Relaxed surfaces of TiZr3Ta16N24 (P312)

Miller indices refer to the conventional cell with roughly a = 5.2 Å, c = 20.8 Å. A slab's termination, or an adsorbate's site, needn't be the most stable one. Unless it was free, the lattice is the bulk crystal's, which may come from another functional.

A (10-14) slab (72 N, 48 Ta, 3 Ti and 9 Zr atoms), relaxed in r2SCAN with the first 44 atoms held:
132
Lattice="5.2257 0 0 0 27.5949 0 0 0 24.6516" pbc="T T F"
N 4.368 5.852 10.937
N 3.47 26.52 10.916
N 3.472 12.777 10.96
N 4.318 19.705 10.976
Ta 3.45 3.877 11.189
Ta 4.388 10.802 11.212
Ta 3.446 17.725 11.237
Ta 4.393 24.544 11.168
N 4.403 1.94 11.397
N 3.436 8.865 11.419
N 4.404 15.791 11.441
N 3.418 22.581 11.41
Zr 2.613 6.87 11.74
Ti 2.613 20.668 11.74
Zr 0 27.538 11.715
Zr 0 13.798 11.765
N 1.681 4.916 12.014
N 0.931 11.842 12.036
N 1.713 18.79 12.029
N 0.933 25.586 11.99
Ta 0.922 2.907 12.305
Ta 1.691 9.832 12.328
Ta 1.687 23.575 12.283
Ta 0.926 16.756 12.353
N 1.754 0.882 12.614
N 0.858 7.807 12.637
N 0.907 21.558 12.586
N 1.755 14.731 12.661
Ta 0 5.88 12.879
Ta 2.613 12.805 12.901
Ta 0 19.678 12.879
Ta 2.613 26.551 12.856
N 4.402 3.941 13.136
N 3.435 24.612 13.111
N 3.436 10.866 13.159
N 4.42 17.759 13.215
Ta 3.467 1.955 13.4
Ta 4.372 8.88 13.423
Ta 3.466 15.809 13.442
Ta 4.372 22.628 13.373
N 3.513 20.643 13.639
N 3.544 6.871 13.713
N 4.292 13.797 13.736
N 4.295 27.542 13.69
N 0.959 1.799 7.598
N 1.653 8.75 7.622
N 0.959 15.672 7.643
N 1.563 22.638 7.687
N 1.888 5.086 7.953
Ta 0.862 6.897 7.975
N 0.722 12.019 7.974
Ta 1.751 13.824 7.997
N 1.888 18.935 7.992
Ta 0.866 20.755 8.044
N 0.73 25.678 8
Ta 1.749 27.53 7.952
Zr 2.502 3.031 8.268
Zr 0.103 9.969 8.293
Zr 2.51 16.89 8.318
Ti 0.159 23.717 8.438
N 3.488 0.911 8.466
N 4.343 7.864 8.497
N 3.496 14.79 8.52
N 4.353 21.699 8.542
Ta 3.584 5.917 8.985
Ta 4.253 12.847 9.009
Ta 3.577 19.75 9.035
Ta 4.267 26.556 8.964
N 3.519 24.533 9.146
N 4.363 3.859 9.154
N 3.471 10.795 9.178
N 4.368 17.716 9.199
Ta 5.116 1.876 9.292
Ta 2.714 8.82 9.326
Ta 5.127 15.745 9.35
Ta 2.741 22.606 9.345
N 0.852 0.008 9.742
N 1.76 6.943 9.765
N 0.854 13.871 9.788
N 1.781 20.756 9.854
Ta 0.849 4.939 10.011
Ta 1.762 11.869 10.035
Ta 1.767 25.608 9.991
Ta 0.851 18.791 10.055
N 1.672 2.95 10.196
N 0.937 9.881 10.222
N 1.675 16.803 10.245
N 0.93 23.637 10.22
N 1.715 2.863 14.385
N 0.9 9.792 14.408
N 1.682 16.729 14.397
N 0.895 23.539 14.365
Ta 0.829 0.883 14.597
Ta 1.786 7.813 14.62
Ta 0.828 14.745 14.637
Ta 1.786 21.563 14.569
N 0.862 5.86 14.811
N 1.761 12.797 14.837
N 0.841 19.592 14.79
N 1.751 26.528 14.788
Zr 5.092 3.934 15.282
Zr 2.753 10.877 15.314
Ti 5.07 17.777 15.303
Zr 2.745 24.603 15.257
N 3.532 22.595 15.443
N 4.303 1.923 15.47
N 3.539 8.858 15.492
N 4.33 15.835 15.472
Ta 4.265 20.582 15.595
Ta 3.57 27.506 15.63
Ta 4.271 6.843 15.653
Ta 3.57 13.806 15.678
N 3.45 4.916 16.142
N 3.463 18.659 16.096
N 4.392 25.577 16.119
Ta 2.447 2.752 16.213
Ta 0.172 9.68 16.236
N 4.387 11.871 16.172
Ta 2.46 16.664 16.174
Ta 0.159 23.438 16.191
N 1.866 0.836 16.612
Ta 1.744 5.828 16.635
N 0.75 7.767 16.634
N 1.874 14.721 16.638
Ta 1.722 19.599 16.588
N 0.732 21.51 16.593
Ta 0.872 26.499 16.615
Ta 0.869 12.785 16.659
N 1.019 17.748 16.976
N 1.48 24.584 17.043
N 1.139 3.916 17.066
N 1.47 10.86 17.081

A (11-20) slab (96 N, 64 Ta, 4 Ti and 12 Zr atoms), relaxed in r2SCAN:
176
Lattice="9.0513 0 0 0 20.8273 0 0 0 26.398" pbc="T T F"
Ta 1.495 7.81 7.697
Ta 7.569 7.81 7.665
Ta 1.487 18.302 7.75
Ta 7.556 18.346 7.733
Ta 4.525 7.807 7.795
Ta 4.533 18.338 7.855
N 6.079 6.518 8.279
N 6.078 9.096 8.283
N 6.08 17.025 8.317
N 0.039 6.439 8.368
N 2.924 6.488 8.398
N 2.925 9.127 8.404
N 0.038 9.177 8.37
N 0.029 16.922 8.398
N 2.921 16.978 8.412
N 6.12 19.612 8.429
N 2.917 19.603 8.456
N 9.05 19.651 8.482
Zr 7.508 5.194 9.263
Zr 7.51 10.414 9.273
Zr 7.497 15.676 9.286
Ta 1.543 5.244 9.421
Ta 1.542 10.364 9.43
Ta 1.544 15.71 9.439
Ta 1.511 20.781 9.523
Ti 7.539 20.762 9.467
N 0.051 3.897 9.986
N 0.051 11.715 10.002
N 0.049 14.37 10.001
N 0.006 1.246 10.056
N 2.901 3.918 10.136
N 2.9 11.688 10.148
N 2.922 1.221 10.233
N 6.132 1.214 10.234
N 6.1 3.891 10.213
Ta 3.093 7.805 10.178
Ta 5.971 7.804 10.161
Ta 9.013 7.804 10.183
N 6.089 11.708 10.229
N 2.901 14.387 10.15
N 6.087 14.367 10.233
Ta 3.092 18.262 10.22
Ta 5.962 18.277 10.209
Ta 9.014 18.252 10.233
Ta 4.515 2.552 10.851
Ta 4.511 13.034 10.866
Ta 1.454 2.584 10.988
Ta 7.606 2.556 10.963
N 1.52 6.484 10.973
N 7.478 6.466 10.978
N 1.521 9.123 10.98
N 7.479 9.14 10.985
Ta 1.453 13.036 10.975
Ta 7.606 13.037 10.972
N 1.521 16.933 11.002
N 7.474 16.917 11.013
N 7.489 19.571 11.042
N 4.57 6.485 11.109
N 4.569 9.121 11.114
N 4.566 16.941 11.137
N 1.555 19.572 11.062
N 4.513 19.588 11.17
Ta 6.019 5.165 11.848
Ta 6.003 0.013 11.916
Zr 3.057 5.175 11.937
Ta 6.021 10.431 11.859
Ta 6.017 15.632 11.88
Ti 3.076 0.031 11.96
Zr 3.054 10.43 11.954
Zr 3.052 15.636 11.969
N 4.52 1.272 12.67
N 4.576 3.875 12.673
N 7.485 3.873 12.687
N 4.574 11.731 12.692
N 7.487 11.723 12.706
N 4.572 14.326 12.699
N 7.486 14.334 12.714
N 7.487 1.249 12.757
N 1.575 1.264 12.754
N 1.535 3.881 12.781
Ta 1.463 7.801 12.774
Ta 7.606 7.8 12.766
N 1.542 11.727 12.796
N 1.542 14.331 12.804
Ta 1.457 18.258 12.795
Ta 7.604 18.253 12.799
Ta 4.529 7.8 12.879
Ta 4.518 18.263 12.903
Ta 9.044 2.564 13.495
Ta 0.004 13.028 13.519
Ta 3.078 2.574 13.599
Ta 5.983 2.569 13.603
N 6.067 6.496 13.594
N 6.068 9.101 13.602
Ta 3.081 13.027 13.632
Ta 5.989 13.026 13.624
N 6.061 16.946 13.617
N 2.961 19.578 13.641
N 6.101 19.563 13.644
N 0.046 6.501 13.699
N 2.961 6.493 13.684
N 0.048 9.097 13.706
N 2.961 9.104 13.692
N 0.051 16.952 13.725
N 2.959 16.954 13.711
N 9.046 19.556 13.728
Zr 7.578 5.191 14.429
Zr 7.579 10.398 14.444
Ti 7.602 20.796 14.438
Ta 1.491 5.195 14.518
Ta 1.495 10.396 14.539
Zr 7.583 15.653 14.461
Ta 1.477 20.814 14.482
Ta 1.493 15.662 14.55
N 9.038 1.239 15.228
N 6.081 1.255 15.336
N 0.04 3.886 15.261
N 0.043 11.706 15.284
N 0.044 14.342 15.289
N 2.964 1.256 15.356
N 2.949 3.911 15.385
N 6.046 3.894 15.396
Ta 3.08 7.79 15.425
Ta 5.978 7.791 15.423
N 2.953 11.687 15.413
N 6.046 11.704 15.418
N 6.046 14.343 15.424
N 2.953 14.362 15.42
Ta 5.979 18.243 15.41
Ta 3.081 18.271 15.435
Ta 9.036 7.794 15.532
Ta 9.041 18.275 15.547
Ta 1.437 2.551 16.189
Ta 4.489 2.575 16.165
Ta 7.618 2.566 16.177
N 7.427 6.441 16.248
N 1.561 6.46 16.165
N 1.563 9.119 16.169
N 7.426 9.139 16.25
Ta 1.445 13.023 16.237
Ta 4.488 13.023 16.215
Ta 7.618 13.023 16.22
N 1.574 16.936 16.185
N 1.606 19.614 16.164
N 7.447 19.606 16.165
N 7.426 16.909 16.262
N 4.531 19.582 16.342
N 4.574 6.457 16.397
N 4.576 9.112 16.396
N 4.576 16.931 16.412
Ta 6.037 0.046 16.875
Ti 3.013 0.065 16.931
Ta 6.07 5.117 16.959
Ta 6.067 10.463 16.968
Ta 6.069 15.584 16.977
Zr 2.972 5.152 17.112
Zr 2.985 10.414 17.125
Zr 2.982 15.634 17.135
N 4.524 1.176 17.916
N 7.442 1.225 17.942
N 1.595 1.216 17.969
N 7.446 3.85 17.986
N 4.555 3.906 18
N 4.564 11.651 18.028
N 7.451 11.701 17.994
N 7.45 14.34 18
N 4.564 14.389 18.03
N 1.554 3.802 18.081
N 1.552 11.731 18.115
N 1.553 14.309 18.119
Ta 0.008 2.49 18.543
Ta 6.013 2.525 18.648
Ta 9.05 13.021 18.603
Ta 3.03 2.481 18.665
Ta 3.043 13.018 18.733
Ta 6.02 13.017 18.701

A (10-13) slab (72 N, 48 Ta, 3 Ti and 9 Zr atoms), relaxed in r2SCAN with the first 55 atoms held:
132
Lattice="5.2257 0 0 2.6129 24.8618 0 0 0 28.0527" pbc="T T F"
N 6.084 8.951 11.776
Ta 7.005 22.856 11.812
Zr 5.226 1.035 11.943
N 3.436 12.052 11.873
N 4.292 15.035 12.041
Ta 0.922 4.052 12.12
Ta 5.226 7.076 12.28
N 6.931 18.037 12.287
N 6.031 20.945 12.322
Ta 4.372 10.122 12.407
N 3.546 24.001 12.484
N 1.754 2.088 12.704
N 4.402 5.19 12.801
Ta 6.059 16.112 12.818
Ti 5.226 19.095 12.912
N 3.544 8.172 12.97
Ta 4.299 22.049 13.051
Ta 2.613 0.215 13.209
N 6.085 11.172 13.223
Ta 3.467 3.26 13.335
N 1.791 14.224 13.286
N 4.326 17.275 13.456
N 3.52 20.094 13.628
Ta 1.775 9.25 13.744
N 6.048 23.19 13.728
N 4.295 1.31 13.899
Zr 2.613 12.294 13.88
Ta 3.539 15.304 14.056
N 1.755 4.309 14.152
N 0.823 7.36 14.215
Ta 2.613 18.271 14.175
Ta 6.985 21.261 14.26
N 3.544 10.393 14.418
N 4.368 13.341 14.64
Ta 0.837 2.388 14.673
Zr 5.226 5.429 14.807
N 1.807 16.417 14.773
N 6.126 19.332 14.796
Ta 4.304 8.443 14.983
N 1.79 0.498 15.145
Ta 5.226 11.466 15.142
N 3.47 22.307 15.082
N 4.294 3.531 15.347
Ta 6.079 14.516 15.265
N 3.471 6.479 15.567
Ta 4.393 20.385 15.604
N 6.049 9.581 15.664
Zr 5.226 23.425 15.734
N 1.68 12.564 15.833
Ta 3.535 1.58 15.912
Ta 2.613 4.605 16.071
N 4.318 15.566 16.078
N 3.418 18.473 16.113
Ta 1.759 7.651 16.198
N 6.159 21.53 16.275
N 0.987 2.29 7.584
Ta 1.746 0.45 8.203
Zr 2.654 3.401 8.199
N 3.355 23.507 8.52
N 3.506 1.507 8.603
N 4.181 20.47 8.632
N 4.398 4.477 8.886
Ta 3.477 18.656 9.242
Ti 2.769 21.636 9.231
Ta 5.212 2.558 9.279
Ta 6.899 24.526 9.355
N 4.496 16.847 9.452
Ta 0.609 5.632 9.646
N 3.565 13.577 9.551
N 6.969 19.665 9.612
N 6.137 22.553 9.811
N 0.885 0.779 10.002
N 1.687 3.782 10.038
Ta 4.361 11.79 10.121
Zr 5.11 14.872 10.082
Ta 5.355 20.677 10.278
N 4.377 6.777 10.397
N 3.329 9.988 10.35
Ta 6.191 17.801 10.361
N 6.099 12.822 10.538
Ta 4.389 23.731 10.508
N 1.756 15.811 10.809
Ta 3.425 4.843 10.861
Zr 2.694 8.044 10.914
N 4.397 18.912 11.033
N 3.542 21.819 11
Ta 2.499 13.884 11.228
Ta 1.628 10.95 11.266
N 6.09 24.772 11.301
N 4.394 2.985 11.356
N 1.67 6.017 11.469
Ta 3.465 16.992 11.51
N 1.789 2.718 16.606
Ta 3.443 13.632 16.591
N 6.96 24.493 16.558
N 0.927 5.721 16.746
Ti 2.452 16.723 16.845
Ta 6.869 19.55 16.754
N 3.51 8.71 17.041
Ta 0.86 0.79 17.136
N 4.374 11.733 17.056
Ta 2.615 22.41 17.173
N 1.72 14.824 17.272
Ta 4.398 6.784 17.515
N 6.074 17.707 17.515
N 3.348 20.575 17.631
N 4.294 23.68 17.738
Zr 5.369 9.902 17.793
Ta 6.184 12.842 17.753
N 4.332 1.871 17.946
Ta 5.077 15.745 17.853
Ta 4.328 18.705 17.873
N 3.481 4.886 17.981
N 0.925 7.931 18.235
N 1.785 10.99 18.508
N 3.623 16.917 18.496
Ta 6.072 24.788 18.502
N 4.49 13.884 18.581
Zr 2.492 3.046 18.695
Ta 1.673 5.966 18.67
Ta 2.78 8.875 18.864
Ta 3.488 11.978 18.867
N 7.095 22.953 18.901
N 1.708 1.066 19.181
N 0.847 4.165 19.443
N 3.363 7.033 19.526
N 4.102 10.129 19.546
Ta 3.302 24.124 19.599
Ta 5.1 2.191 19.732
Ta 4.351 5.147 19.807
N 4.521 0.4 20.354
N 3.699 3.345 20.46

A (11-21) slab (96 N, 64 Ta, 4 Ti and 12 Zr atoms), relaxed in r2SCAN with the first 76 atoms held:
176
Lattice="9.0513 0 0 -4.5256 20.9905 0 0 0 27.131" pbc="T T F"
N 2.953 17.688 11.346
N 0.044 17.692 11.381
Ta -1.46 8.489 11.591
Ta 1.469 8.487 11.575
Ti 3.017 0.65 11.714
Ta 6.034 0.65 11.714
Ta 4.516 8.497 11.659
Ta -0.009 13.794 11.77
Ta 3.066 13.802 11.837
Ta 5.995 13.805 11.853
N 4.569 4.599 12.047
N 7.478 4.603 12.083
N 1.529 4.613 12.158
N 6.054 9.907 12.247
N 2.955 9.916 12.32
N 4.521 1.969 12.361
N 0.042 9.921 12.355
Zr -1.509 16.512 12.358
Ta 1.509 16.508 12.358
N 1.567 1.98 12.454
N 7.488 1.981 12.462
N 2.955 7.286 12.649
N 6.055 7.277 12.578
N 0.042 7.29 12.685
Ta -3.059 19.214 12.858
Ta 3.071 19.217 12.878
Zr -1.509 11.308 13.01
Ta 1.509 11.308 13.01
Ta -0.012 19.226 12.951
Ta -0.012 3.391 13.07
Ta 3.071 3.4 13.142
Ta 5.992 3.403 13.163
N 0.042 15.327 13.336
N -2.996 15.34 13.443
N 2.955 15.331 13.371
N -1.563 20.635 13.559
N 1.567 20.636 13.567
Ta 1.509 6.109 13.663
Zr 7.543 6.104 13.663
N 0.042 12.696 13.666
N 2.955 12.7 13.701
N 4.521 20.648 13.66
N 6.054 12.709 13.773
N -1.573 18.013 13.938
N 1.529 18.004 13.863
N 4.569 18.018 13.974
Ta 3.066 8.814 14.184
Ta 5.995 8.812 14.168
Ta 1.509 0.976 14.307
Ti 7.543 0.976 14.307
Ta -0.009 8.823 14.251
Ta -1.46 14.128 14.43
Ta 1.469 14.13 14.446
Ta 4.516 14.119 14.362
N 0.044 4.924 14.64
N 2.953 4.929 14.675
N 6.055 4.938 14.75
N 1.529 10.233 14.84
N -1.571 10.242 14.913
N 4.568 10.246 14.947
N -0.004 2.294 14.953
N 6.093 2.306 15.047
Ta -3.017 16.833 14.951
Zr 3.017 16.838 14.95
N 2.963 2.307 15.054
N -1.571 7.611 15.242
N 1.529 7.602 15.171
N 4.567 7.615 15.278
Ta -1.455 19.542 15.471
Ta 1.466 19.539 15.451
Ta 4.514 19.551 15.543
Zr 3.017 11.634 15.603
Ta 6.034 11.634 15.603
Ta 4.514 3.716 15.663
Ta 7.596 3.725 15.735
Ta 1.466 3.728 15.755
N 0.086 6.571 7.646
Ta -3.047 18.612 7.881
Ta 3.021 18.652 7.869
Ta 0.01 18.664 7.972
Zr 7.37 5.711 8.327
N -1.623 19.997 8.4
N 1.583 20.006 8.391
N 4.511 20.056 8.435
N 1.544 17.419 8.626
N 4.539 17.319 8.709
N -1.62 17.381 8.695
Ta 1.289 5.459 8.761
Ta -0.06 8.164 9.127
Ta 5.994 8.178 9.127
Ta 3.142 8.204 9.168
Ta 1.491 0.329 9.317
Ti 7.529 0.307 9.278
N -0.028 4.338 9.514
N 2.868 4.268 9.495
N 1.585 9.499 9.548
N 6.121 4.334 9.568
N -0.004 1.686 9.724
N -1.597 9.584 9.654
N 4.548 9.688 9.654
Zr 2.961 16.214 9.787
N 2.913 1.641 9.921
N 6.127 1.668 9.913
Ta -3.009 16.235 9.887
N 1.513 6.96 10.017
N 7.514 6.948 10.074
N 4.564 6.959 10.074
Ta -1.436 18.889 10.319
Ta 1.436 18.909 10.321
Ta 4.489 18.886 10.345
Ta 4.502 3.04 10.393
Zr 2.951 10.97 10.446
Ta 7.576 3.098 10.522
Ta 6.043 10.938 10.54
Ta 1.452 3.074 10.567
N 4.564 15.009 10.677
N -1.646 15.025 10.802
N 1.571 15.029 10.913
Ta 6.038 5.773 11.032
N 4.568 12.355 11.005
N -2.986 20.297 10.989
N 2.977 20.306 10.978
Zr 3.079 5.755 11.092
N -1.645 12.371 11.144
N -0.015 20.334 11.093
N 1.567 12.4 11.247
N -3.015 17.67 11.261
N 4.561 15.651 15.91
N -1.58 15.677 16.019
N 1.501 15.655 16.051
N -2.909 20.94 16.079
N 2.914 20.949 16.077
N 4.563 13.022 16.237
N 0.006 20.946 16.265
N -1.574 13.01 16.364
N 1.488 13.026 16.398
N -2.953 18.315 16.394
Zr 2.945 6.483 16.45
Ta 6.11 6.47 16.451
N 2.881 18.323 16.505
N 0.036 18.334 16.634
Ti 3.016 1.312 16.741
Ta 6.029 1.295 16.717
Ta 1.505 9.223 16.744
Ta -1.517 9.184 16.752
Ta 4.514 9.165 16.879
Ta -3.091 14.45 17.008
Ta -0.051 14.458 16.999
Ta 3.077 14.451 17.01
N 4.566 5.236 17.318
N 7.475 5.177 17.383
N 6.084 10.62 17.376
Ta 1.512 17.109 17.413
N 1.551 5.125 17.459
N 2.894 10.696 17.49
Zr -1.57 17.166 17.536
N 4.523 2.518 17.602
N 7.458 2.563 17.639
N 6.126 8 17.638
N 1.602 2.56 17.664
N 2.893 8.12 17.662
N 0.021 10.431 17.747
Ta 0.005 3.883 18.091
Ta 1.507 11.976 18.087
Ta 3.047 3.91 18.171
Ta 6.011 3.95 18.169
Zr -1.544 11.933 18.209
N 2.901 15.989 18.603
N 0.015 16.056 18.621
N -2.991 15.968 18.708
N 2.887 13.373 18.938
N 0.008 13.339 18.963
N 6.069 13.405 19.04
Ta 4.513 14.743 19.359
Ta -1.509 14.763 19.475
Ta 1.479 14.77 19.458

A (2-1-11) slab (96 N, 64 Ta, 4 Ti and 12 Zr atoms), relaxed in r2SCAN with the first 76 atoms held:
176
Lattice="9.0513 0 0 4.5256 20.9905 0 0 0 27.1139" pbc="T T F"
N 7.48 8.504 11.328
N 4.568 8.5 11.363
Ta 5.992 17.706 11.554
Ta 9.04 17.694 11.646
Ta 12.122 17.703 11.574
Zr 3.017 4.478 11.688
Ta 6.034 4.482 11.689
Ta 4.516 12.397 11.753
Ta 7.591 12.389 11.82
Ta 10.521 12.387 11.836
N 4.521 0.467 11.997
N 1.567 0.455 12.09
N 7.488 0.454 12.098
N 10.58 16.285 12.229
N 4.569 3.093 12.343
Zr 3.017 9.682 12.341
Ta 6.034 9.682 12.341
N 4.569 16.271 12.339
N 7.478 16.275 12.304
N 7.478 3.089 12.378
N 1.529 3.08 12.453
N 7.488 18.91 12.584
N 10.619 18.909 12.591
N 4.521 18.897 12.685
Ta 10.521 6.978 12.845
Ta 4.516 6.967 12.929
Ta 7.591 6.975 12.862
Ta 9.04 1.67 13.036
Ta 6.034 14.882 12.993
Zr 12.068 14.886 12.994
Ta 3.071 1.661 13.108
Ta 5.992 1.659 13.128
N 4.568 10.865 13.319
N 7.48 10.86 13.354
N 10.58 10.851 13.426
N 6.055 5.557 13.518
N 2.955 5.548 13.59
N 9.093 5.544 13.626
N 4.567 13.495 13.649
Ta 6.034 20.015 13.637
Ti 12.068 20.015 13.637
N 7.48 13.491 13.684
N 6.054 8.188 13.848
N 10.581 13.482 13.756
N 2.955 8.179 13.921
N 9.094 8.174 13.955
Ta 10.518 17.38 14.146
Ta 4.514 17.369 14.239
Ta 7.596 17.378 14.166
Ta 1.509 4.157 14.281
Zr 7.543 4.153 14.281
Ta 9.042 12.072 14.345
Ta 3.066 12.064 14.412
Ta 5.995 12.062 14.429
N 9.047 0.142 14.589
N 2.963 0.129 14.69
N 6.093 0.13 14.683
N 6.055 15.96 14.821
N 9.095 2.768 14.935
Zr 7.543 9.357 14.933
Ta 10.56 9.357 14.933
N 9.095 15.946 14.932
N 12.004 15.95 14.896
N 2.953 2.764 14.971
N 6.055 2.754 15.046
N 6.093 18.584 15.184
N 12.014 18.585 15.176
N 9.047 18.572 15.278
Ta 5.995 6.652 15.438
Ta 9.042 6.642 15.522
Ta 3.066 6.65 15.454
Ta 4.514 1.345 15.628
Zr 7.543 14.561 15.586
Ta 10.56 14.557 15.586
Ta 1.466 1.333 15.72
Ta 7.596 1.336 15.7
N 4.504 19.656 7.698
Ta 7.558 7.622 7.825
Ta 10.532 7.617 7.844
Ta 4.528 7.603 7.933
N 9.072 6.163 8.343
N 6.063 6.256 8.271
N 2.903 6.215 8.357
N 6.06 8.821 8.607
N 2.907 8.838 8.694
N 9.071 8.897 8.688
Ta 6.025 20.503 8.668
Ti 12.269 20.627 8.731
Zr 7.488 4.808 9.087
Ta 4.485 17.999 9.105
Ta 7.595 18.05 9.141
Ta 1.517 4.832 9.22
Ta 10.47 17.977 9.174
N 2.932 0.769 9.537
N 6.14 0.782 9.547
N 9.085 0.776 9.493
N 9.081 16.494 9.631
N 11.95 16.591 9.636
N 6.077 16.686 9.558
N 9.091 3.425 9.655
N 2.886 3.438 9.789
Zr 7.496 9.991 9.773
N 6.102 3.42 9.902
Ta 10.562 9.954 9.874
N 12.028 19.204 10.047
N 6.041 19.23 10.117
N 9.047 19.227 10.076
Ta 3.087 7.3 10.284
Ta 5.965 7.298 10.289
Ta 9.01 7.298 10.307
Ta 4.521 2.004 10.356
Zr 7.486 15.243 10.421
Ta 1.465 1.995 10.512
Ta 7.589 1.997 10.51
Ta 10.577 15.23 10.531
N 9.09 11.191 10.673
N 2.879 11.167 10.79
N 1.506 5.888 10.908
N 7.477 5.861 10.936
N 6.097 11.165 10.903
N 4.563 5.862 11.048
N 9.092 13.834 10.995
N 11.939 13.814 11.128
Ti 7.614 20.347 11.068
Ta 10.521 20.346 11.057
N 10.561 8.508 11.242
N 6.097 13.796 11.232
N 9.087 10.54 15.893
N 1.573 5.246 16.041
N 2.947 10.513 16
N 6.028 10.537 16.034
N 7.407 5.223 16.144
N 9.087 13.17 16.219
N 4.572 5.215 16.275
N 2.953 13.182 16.346
Ta 10.588 19.645 16.343
N 10.619 7.871 16.376
N 6.014 13.171 16.38
Ti 7.475 19.617 16.41
N 7.406 7.87 16.486
N 4.563 7.851 16.611
Ta 6.048 3.802 16.74
Ta 6.035 17.003 16.717
Ta 12.062 16.996 16.727
Zr 2.978 3.823 16.832
Ta 9.044 17.026 16.858
Ta 4.477 11.736 16.981
Ta 7.602 11.745 16.992
Ta 10.487 11.742 16.99
N 9.05 20.807 17.242
N 11.999 20.87 17.317
Ta 6.037 9.085 17.397
N 10.608 15.562 17.356
N 6.095 20.865 17.358
Zr 2.959 9.029 17.519
N 7.415 15.532 17.475
N 4.554 2.518 17.627
N 7.456 2.476 17.626
N 7.435 18.155 17.587
N 10.643 18.155 17.609
N 1.556 2.422 17.709
N 4.549 15.77 17.722
Ta 3.052 1.048 18.131
Ta 6.013 1.083 18.138
Ta 9.053 1.09 18.053
Ta 6.029 14.231 18.066
Zr 12.031 14.258 18.192
N 4.541 10.137 18.604
N 7.427 10.207 18.584
N 10.585 10.225 18.687
N 7.412 12.827 18.916
N 4.536 12.86 18.942
N 10.595 12.79 19.019
Ta 9.042 11.453 19.34
Ta 6.006 11.427 19.437
Ta 3.019 11.43 19.457
